Relaxed surfaces of TaFeRu2 (Fm-3m)

Miller indices refer to the conventional cell with roughly a = 6.2 Å. A slab's termination, or an adsorbate's site, needn't be the most stable one. Unless it was free, the lattice is the bulk crystal's, which may come from another functional.

A (110) slab (4 Fe, 8 Ru and 4 Ta atoms, net moment 17.4 μB), relaxed in r2SCAN:
16
Lattice="4.3482 0 0 0 6.1493 0 0 0 21.4223" pbc="T T F"
Fe 0 3.075 7.406
Ta 0 0 7.503
Ru 2.174 1.562 7.56
Ru 2.174 4.587 7.56
Fe 2.174 0 9.592
Ru 0 1.531 9.616
Ta 2.174 3.075 9.616
Ru 0 4.618 9.616
Ta 0 0 11.806
Ru 2.174 1.544 11.806
Fe 0 3.075 11.831
Ru 2.174 4.605 11.806
Ru 0 1.513 13.862
Ta 2.174 3.075 13.919
Ru 0 4.637 13.862
Fe 2.174 0 14.016

A (110) slab with H added as an adsorbate (8 Fe, 1 H, 16 Ru and 8 Ta atoms, net moment 35.3 μB), relaxed in r2SCAN with the first 16 atoms held:
33
Lattice="4.3482 6.1493 0 -4.3482 6.1493 0 0 0 21.4223" pbc="T T F"
Fe 0 3.075 6.156
Fe 0 9.224 6.156
Ta 0 0 6.253
Ru -2.174 4.587 6.31
Ru 2.174 4.587 6.31
Ta 0 6.149 6.253
Ru -2.174 7.711 6.31
Ru 2.174 7.711 6.31
Fe -2.174 6.149 8.342
Fe 2.174 6.149 8.342
Ru 0 1.531 8.366
Ta -2.174 3.075 8.366
Ta 2.174 3.075 8.366
Ru 0 4.618 8.366
Ru 0 7.68 8.366
Ru 0 10.768 8.366
Ta 0 0 10.559
Fe 0 3.065 10.569
Ru -2.169 4.604 10.562
Ru 2.169 4.604 10.562
Ta 0 6.149 10.551
Ru -2.169 7.694 10.562
Ru 2.169 7.694 10.562
Fe 0 9.233 10.569
Ru 0 1.53 12.605
Ru 0 4.647 12.64
Ru 0 7.652 12.64
Ru 0 10.769 12.605
Ta -2.174 3.075 12.684
Ta 2.174 3.075 12.684
Fe -2.193 6.149 12.789
Fe 2.193 6.149 12.789
H 0 6.15 13.685

A (110) slab with H added as an adsorbate (8 Fe, 1 H, 16 Ru and 8 Ta atoms, net moment 35.3 μB), relaxed in r2SCAN with the first 16 atoms held:
33
Lattice="4.3482 6.1493 0 -4.3482 6.1493 0 0 0 21.4223" pbc="T T F"
Fe 0 3.075 6.156
Fe 0 9.224 6.156
Ta 0 0 6.253
Ru -2.174 4.587 6.31
Ru 2.174 4.587 6.31
Ta 0 6.149 6.253
Ru -2.174 7.711 6.31
Ru 2.174 7.711 6.31
Fe -2.174 6.149 8.342
Fe 2.174 6.149 8.342
Ru 0 1.531 8.366
Ta -2.174 3.075 8.366
Ta 2.174 3.075 8.366
Ru 0 4.618 8.366
Ru 0 7.68 8.366
Ru 0 10.768 8.366
Ta 0.001 6.149 10.545
Fe 0.002 3.071 10.573
Ru -2.169 4.604 10.56
Ru 2.171 4.603 10.561
Ta -4.346 6.149 10.557
Ru -2.169 7.694 10.56
Ru 2.171 7.696 10.561
Fe 0.002 9.228 10.573
Ru 0.007 1.533 12.604
Ru 0 4.658 12.632
Ru 0 7.641 12.632
Ru 0.007 10.766 12.604
Ta 2.169 3.076 12.679
Ta 2.169 9.222 12.679
Fe -2.205 6.149 12.788
Fe 2.21 6.149 12.768
H -0.443 6.149 13.65

A (110) slab with H added as an adsorbate (8 Fe, 1 H, 16 Ru and 8 Ta atoms, net moment 35.3 μB), relaxed in r2SCAN with the first 16 atoms held:
33
Lattice="4.3482 6.1493 0 -4.3482 6.1493 0 0 0 21.4223" pbc="T T F"
Fe 0 3.075 6.156
Fe 0 9.224 6.156
Ta 0 0 6.253
Ru -2.174 4.587 6.31
Ru 2.174 4.587 6.31
Ta 0 6.149 6.253
Ru -2.174 7.711 6.31
Ru 2.174 7.711 6.31
Fe -2.174 6.149 8.342
Fe 2.174 6.149 8.342
Ru 0 1.531 8.366
Ta -2.174 3.075 8.366
Ta 2.174 3.075 8.366
Ru 0 4.618 8.366
Ru 0 7.68 8.366
Ru 0 10.768 8.366
Fe -0.003 3.084 10.575
Ru -2.173 4.609 10.559
Ru 2.174 4.598 10.561
Ta 0.002 6.15 10.555
Ru -2.18 7.698 10.56
Ru 2.181 7.691 10.559
Fe 0.003 9.226 10.579
Ta -0.003 12.291 10.555
Ru -0.042 1.528 12.619
Ru -0.011 4.648 12.607
Ru 0.013 7.673 12.604
Ru -0.013 10.777 12.612
Ta -2.174 3.076 12.684
Ta -2.16 9.216 12.688
Fe -2.173 6.135 12.778
Fe 2.176 6.145 12.776
H -3.073 7.609 13.777

A (110) slab (8 Fe, 16 Ru and 8 Ta atoms, net moment 35.6 μB), relaxed in r2SCAN with the first 16 atoms held:
32
Lattice="4.3482 6.1493 0 -4.3482 6.1493 0 0 0 21.4223" pbc="T T F"
Fe 0 3.075 6.156
Fe 0 9.224 6.156
Ta 0 0 6.253
Ru -2.174 4.587 6.31
Ru 2.174 4.587 6.31
Ta 0 6.149 6.253
Ru -2.174 7.711 6.31
Ru 2.174 7.711 6.31
Fe -2.174 6.149 8.342
Fe 2.174 6.149 8.342
Ru 0 1.531 8.366
Ta -2.174 3.075 8.366
Ta 2.174 3.075 8.366
Ru 0 4.618 8.366
Ru 0 7.68 8.366
Ru 0 10.768 8.366
Ta 0 0 10.557
Fe 0 3.075 10.58
Ru -2.174 4.606 10.556
Ru 2.175 4.606 10.556
Ta 0 6.149 10.558
Ru -2.174 7.693 10.556
Ru 2.175 7.693 10.556
Fe 0 9.224 10.58
Ru 0.001 1.518 12.614
Ru 0.001 4.633 12.614
Ru 0.001 7.665 12.614
Ru 0.001 10.781 12.614
Ta -2.174 3.075 12.667
Ta 2.174 3.075 12.667
Fe -2.174 6.149 12.765
Fe 2.175 6.149 12.764
